Relaxed surfaces of Mg2Mn3O8 (P63mc)

Miller indices refer to the conventional cell with roughly a = 5.8 Å, c = 9.3 Å. A slab's termination, or an adsorbate's site, needn't be the most stable one. Unless it was free, the lattice is the bulk crystal's, which may come from another functional.

A (0001) slab (8 Mg, 12 Mn and 32 O atoms, net moment 36 μB), relaxed in r2SCAN+U with the first 26 atoms held:
52
Lattice="5.7506 0 0 -2.8753 4.9802 0 0 0 31.8596" pbc="T T F"
Mg 2.875 1.66 11.787
O 0 3.32 12.82
O 1.372 0.792 12.882
O 4.379 0.792 12.882
O 2.875 3.396 12.882
Mn 0 1.632 13.825
Mn -1.462 4.164 13.825
Mn 1.462 4.164 13.825
O 0 0 14.803
O -1.279 2.582 14.915
O 1.279 2.582 14.915
O 0 4.797 14.915
Mg 2.875 1.66 15.445
Mg 0 3.32 16.415
O 2.875 1.66 17.448
O 0 1.584 17.509
O -1.504 4.188 17.509
O 1.504 4.188 17.509
Mn 1.413 0.816 18.452
Mn 4.338 0.816 18.452
Mn 2.875 3.348 18.452
O 0 0 19.43
O 2.875 0.183 19.542
O 1.596 2.399 19.542
O 4.155 2.399 19.542
Mg 0 3.32 20.072
Mg 0 3.32 7.615
O 0 1.53 8.138
O -1.551 4.215 8.138
O 1.551 4.215 8.138
O 2.875 1.66 8.158
Mn 1.428 0.824 9.143
Mn 4.323 0.824 9.143
Mn 2.875 3.332 9.143
O 0 0 10.126
O 2.875 0.16 10.227
O 1.576 2.41 10.227
O 4.175 2.41 10.227
Mg 0 3.32 10.882
Mg 2.875 1.66 21.004
O 0 3.32 22.093
O 1.442 0.832 22.218
O 4.309 0.832 22.218
O 2.875 3.315 22.218
Mn 0 1.668 23.173
Mn -1.431 4.146 23.173
Mn 1.431 4.146 23.173
Mg 2.875 1.66 23.703
O 0 0 24.111
O -1.275 2.584 24.167
O 1.275 2.584 24.167
O 0 4.793 24.167

A (10-10) slab (12 Mg, 18 Mn and 48 O atoms, net moment 54 μB), relaxed in r2SCAN+U:
78
Lattice="5.7506 0 0 0 9.2546 0 0 0 29.2606" pbc="T T F"
O 0 3.177 7.217
O 2.875 3.193 7.22
Mn 1.4 2.363 8.038
Mn 4.351 2.363 8.038
O 1.443 6.228 8.058
O 4.308 6.228 8.058
Mg 2.875 4.845 8.509
O 0 1.27 8.648
O 2.875 1.316 8.832
Mn 0 6.882 8.844
Mg 2.875 7.509 8.797
O 1.593 3.436 9.497
O 4.157 3.436 9.497
O 1.293 8.094 9.778
O 4.458 8.094 9.778
Mg 0 0.283 10.436
Mn 2.875 2.272 10.49
Mg 0 4.001 10.462
O 0 5.982 10.531
O 2.875 6.115 10.491
O 1.487 1.42 11.331
O 4.264 1.42 11.331
Mn 1.462 7.028 11.344
Mn 4.289 7.028 11.344
O 0 8.097 11.986
O 2.875 3.331 12.101
O 2.875 7.986 12.171
O 0 3.466 12.297
Mn 1.463 2.377 12.94
Mn 4.288 2.377 12.94
O 1.513 6.052 12.948
O 4.238 6.052 12.948
O 2.875 1.43 13.705
O 0 1.373 13.781
Mg 0 4.969 13.797
Mn 2.875 6.997 13.787
Mg 0 8.631 13.824
O 1.281 3.464 14.517
O 4.469 3.464 14.517
O 1.594 8.091 14.744
O 4.157 8.091 14.744
Mg 2.875 4.004 15.436
Mg 2.875 0.342 15.463
Mn 0 2.369 15.474
O 2.875 6.001 15.48
O 0 6.057 15.555
O 1.363 1.424 16.313
O 4.388 1.424 16.313
Mn 1.413 7.004 16.32
Mn 4.338 7.004 16.32
O 2.875 8.093 16.964
O 0 3.359 17.09
O 0 7.959 17.159
O 2.875 3.47 17.275
Mn 1.414 2.401 17.917
Mn 4.337 2.401 17.917
O 1.389 6.047 17.93
O 4.362 6.047 17.93
O 2.875 1.354 18.729
O 0 1.488 18.77
Mg 2.875 4.911 18.824
Mn 0 6.899 18.771
Mg 2.875 8.628 18.799
O 1.582 3.467 19.483
O 4.168 3.467 19.483
O 1.282 8.063 19.764
O 4.469 8.063 19.764
Mn 2.875 2.254 20.416
O 0 5.943 20.429
Mg 0 2.882 20.464
O 2.875 5.897 20.613
Mg 0 0.217 20.752
O 1.433 1.6 21.203
O 4.318 1.6 21.203
Mn 1.476 6.99 21.222
Mn 4.275 6.99 21.222
O 0 7.82 22.041
O 2.875 7.804 22.044

A (10-12) slab (16 Mg, 24 Mn and 64 O atoms, net moment 72 μB), relaxed in r2SCAN+U with the first 39 atoms held:
104
Lattice="5.7506 0 0 0 13.5962 0 0 0 27.7824" pbc="T T F"
O 1.596 13.526 11.485
O 4.155 13.526 11.485
Mn 1.413 11.624 11.764
Mn 4.338 11.624 11.764
Mg 2.875 8.423 11.956
O 1.372 9.804 12.167
O 4.379 9.804 12.167
Mg 0 6.547 12.376
O 0 2.328 12.713
O 2.875 2.426 12.706
Mn 1.462 3.631 12.874
Mn 4.288 3.631 12.874
O 2.875 4.894 13.035
O 0 11.692 13.035
O 2.875 11.902 12.993
Mg 2.875 0.409 13.086
O 0 4.836 13.242
Mn 0 9.831 13.43
O 0 7.91 13.843
O 2.875 7.896 13.94
O 1.372 0.518 14.479
O 4.379 0.518 14.479
Mn 0 1.775 14.598
Mg 2.875 10.913 14.636
O 1.279 3.213 14.75
O 4.471 3.213 14.75
O 1.279 9.877 14.874
O 4.471 9.877 14.874
Mn 1.462 7.976 15.153
Mn 4.288 7.976 15.153
Mg 0 4.775 15.346
O 1.504 6.156 15.557
O 4.247 6.156 15.557
Mg 2.875 2.899 15.766
O 2.875 12.276 16.103
O 0 12.374 16.096
Mn 1.413 13.579 16.264
Mn 4.338 13.579 16.264
O 0 8.254 16.383
O 2.875 1.657 7.269
O 1.219 7.805 7.761
O 4.532 7.805 7.761
Mg 2.875 4.609 7.928
Mn 0 9.292 8.04
O 1.222 10.568 8.023
O 4.528 10.568 8.023
O 1.35 3.559 8.169
O 4.401 3.559 8.169
Mn 1.545 1.809 8.474
Mn 4.206 1.809 8.474
Mg 0 12.099 8.624
O 1.492 13.492 8.783
O 4.259 13.492 8.783
Mg 2.875 10.258 8.878
O 2.875 6.013 9.308
O 0 6.094 9.378
Mn 1.404 7.307 9.498
Mn 4.347 7.307 9.498
O 0 1.986 9.598
Mg 0 4.065 9.613
O 2.875 1.749 9.749
O 2.875 8.52 9.801
O 0 8.575 9.765
Mn 2.875 13.445 10.017
O 2.875 11.551 10.452
O 0 11.544 10.571
O 1.5 4.176 11.099
O 4.25 4.176 11.099
Mg 0 0.957 11.208
Mn 2.875 5.432 11.213
O 1.61 6.878 11.382
O 4.141 6.878 11.382
O 0 1.246 16.435
O 2.875 8.038 16.434
Mg 0 10.365 16.461
O 2.875 1.19 16.609
Mn 2.875 6.185 16.78
O 2.875 4.288 17.255
O 0 4.245 17.371
O 1.514 10.458 17.821
O 4.236 10.458 17.821
Mn 2.875 11.701 18.003
Mg 0 7.375 18.071
O 1.582 13.162 18.184
O 4.169 13.162 18.184
O 1.563 6.272 18.257
O 4.188 6.272 18.257
Mg 2.875 1.105 18.583
Mn 1.431 4.391 18.59
Mn 4.319 4.391 18.59
O 1.483 2.52 18.959
O 4.268 2.52 18.959
Mg 0 12.793 19.298
O 0 8.65 19.558
Mg 2.875 6.739 19.655
Mn 1.42 9.893 19.658
Mn 4.33 9.893 19.658
O 0 4.372 19.835
O 2.875 4.708 19.801
O 2.875 11.186 19.817
Mn 0 2.348 19.902
O 2.875 8.659 19.931
O 0 11.036 20.175
O 0 0.783 20.503

A (10-13) slab (16 Mg, 24 Mn and 64 O atoms, net moment 72 μB), relaxed in r2SCAN+U with the first 45 atoms held:
104
Lattice="5.7506 0 0 2.8753 17.5747 0 0 0 26.25" pbc="T T F"
O 5.751 6.608 11.031
O 4.247 11.594 11.126
O 7.254 11.594 11.126
Mn 4.288 13.458 11.081
Mn 7.213 13.458 11.081
Mg 2.875 16.44 11.14
O 2.875 6.512 11.222
O 4.471 15.377 11.174
O 7.03 15.377 11.174
O 1.504 2.036 11.603
O 4.247 2.036 11.603
Mn 2.875 3.247 11.963
O 2.875 13.279 12.342
O 5.751 13.494 12.341
O 1.596 4.628 12.389
O 4.155 4.628 12.389
O 2.875 9.413 12.405
Mn 2.875 11.377 12.37
O 5.751 9.38 12.498
Mg 5.751 15.539 12.838
O 2.875 17.494 12.842
O 2.875 0.017 12.854
Mn 1.462 1.166 13.252
Mn 4.288 1.166 13.252
Mg 5.751 4.124 13.325
Mg 2.875 6.046 13.275
O 2.875 2.375 13.653
O 1.372 7.361 13.749
O 4.379 7.361 13.749
Mn 4.338 9.224 13.704
Mn 7.164 9.224 13.704
O 5.751 2.278 13.845
O 4.155 11.143 13.797
O 7.347 11.143 13.797
Mg 5.751 12.206 13.762
O 4.247 15.377 14.226
O 7.254 15.377 14.226
Mn 2.875 16.588 14.585
O 1.279 0.395 15.012
O 4.471 0.395 15.012
O 5.751 5.179 15.028
Mn 5.751 7.143 14.993
O 5.751 9.045 14.964
O 2.875 9.26 14.964
O 2.875 5.146 15.12
O 2.875 0.223 7.204
O 2.875 17.563 7.251
Mn 1.406 0.143 8.4
Mn 4.345 0.143 8.4
Mg 2.876 14.763 8.359
O 4.449 15.781 8.433
O 7.053 15.781 8.434
O 1.376 1.95 8.589
O 4.375 1.95 8.589
Mg 2.875 3.053 8.608
O 1.295 6.241 9.002
O 4.455 6.241 9.002
Mn 5.751 7.615 9.496
O 5.751 0.116 9.7
Mn 5.751 15.602 9.727
O 5.751 17.465 9.705
O 4.525 8.875 9.782
O 6.976 8.875 9.782
O 5.751 13.627 9.836
O 2.875 13.568 9.851
Mg 5.751 2.182 10.088
O 2.875 4.163 10.212
O 5.751 4.24 10.231
Mn 1.408 5.411 10.604
Mn 4.342 5.411 10.604
Mg 2.875 8.39 10.586
Mg 5.751 10.248 10.663
Mg 5.751 16.897 15.072
Mg 2.875 11.257 15.368
O 5.751 13.246 15.534
O 2.875 13.302 15.634
Mg 5.751 1.865 15.748
Mn 4.311 14.495 15.991
Mn 7.19 14.495 15.991
O 2.875 15.739 16.306
O 1.335 3.115 16.447
O 4.415 3.115 16.447
Mn 1.446 5.01 16.375
Mn 4.305 5.01 16.375
O 1.298 6.944 16.414
O 4.453 6.944 16.414
Mg 2.875 8.018 16.415
O 5.751 15.603 16.453
O 4.291 11.197 16.911
O 7.21 11.196 16.911
Mn 5.751 12.409 17.319
Mn 2.875 2.848 17.436
O 2.875 4.937 17.602
O 5.751 5.106 17.635
O 4.453 13.698 17.675
O 7.049 13.698 17.675
Mg 2.875 12.585 17.789
Mg 5.751 7.084 17.885
O 2.875 8.985 18.138
O 5.75 8.922 18.53
Mn 4.302 10.172 18.51
Mn 7.199 10.172 18.51
O 5.751 11.393 18.945
O 2.875 11.18 19.216
